Relaxed point defects in Hf2Nb2Rh (I4/mmm)

Each is one defect in a periodic cell, named by the atoms that it adds and removes. Nearby atoms may have rearranged, and its site needn't be the most stable one. Unless it was free, the lattice is the bulk crystal's, which may come from another functional.

Sr in place of one Hf atom (Hf19Nb20Rh10Sr), relaxed in PBEsol:
50
Lattice="-4.9251 -1.6417 -8.2635 -3.2834 -9.8502 0 -9.8502 3.2834 0" pbc="T T T"
Rh -11.585 -5.025 -8.199
Rh -8.099 -5.019 -8.202
Rh -11.593 -1.544 -8.203
Rh -8.105 -1.533 -8.203
Hf -9.838 -9.831 -6.663
Hf -16.409 -6.562 -6.662
Hf -13.135 -6.58 -6.656
Hf -9.839 -6.551 -6.663
Hf -6.553 -6.574 -6.658
Hf -13.128 -3.288 -6.66
Hf -6.575 -3.278 -6.669
Hf -13.139 0.008 -6.664
Hf -9.85 -0.004 -6.666
Hf -9.852 -3.275 -6.624
Nb -11.489 -8.198 -4.901
Nb -8.198 -8.211 -4.881
Nb -14.763 -4.924 -4.894
Nb -11.486 -4.924 -4.865
Nb -8.21 -4.92 -4.888
Nb -4.927 -4.917 -4.887
Nb -11.488 -1.647 -4.89
Nb -8.199 -1.633 -4.878
Nb -4.923 -1.637 -4.922
Nb -11.494 1.638 -4.882
Nb -6.516 -9.806 -3.439
Nb -13.124 -6.558 -3.376
Nb -9.849 -6.559 -3.377
Nb -6.561 -6.564 -3.378
Nb -13.119 -3.284 -3.376
Nb -9.848 -3.286 -3.362
Nb -6.609 -3.319 -3.437
Nb -3.237 -3.328 -3.439
Nb -9.846 0.002 -3.378
Nb -6.599 0.049 -3.438
Hf -8.2 -8.161 -1.596
Hf -4.912 -8.207 -1.609
Hf -4.921 -4.97 -1.598
Hf -11.486 -4.924 -1.593
Hf -8.209 -4.922 -1.604
Hf -11.487 -1.647 -1.603
Hf -8.249 -1.637 -1.592
Hf -1.589 -1.64 -1.6
Hf -8.201 1.652 -1.613
Sr -4.919 -1.642 -1.505
Rh -13.111 -6.565 -0.012
Rh -6.559 -6.562 -0.008
Rh -3.279 -6.582 -0.004
Rh -9.849 -6.549 -0.004
Rh -9.86 -3.283 -0.003
Rh -9.845 0.006 -0.007
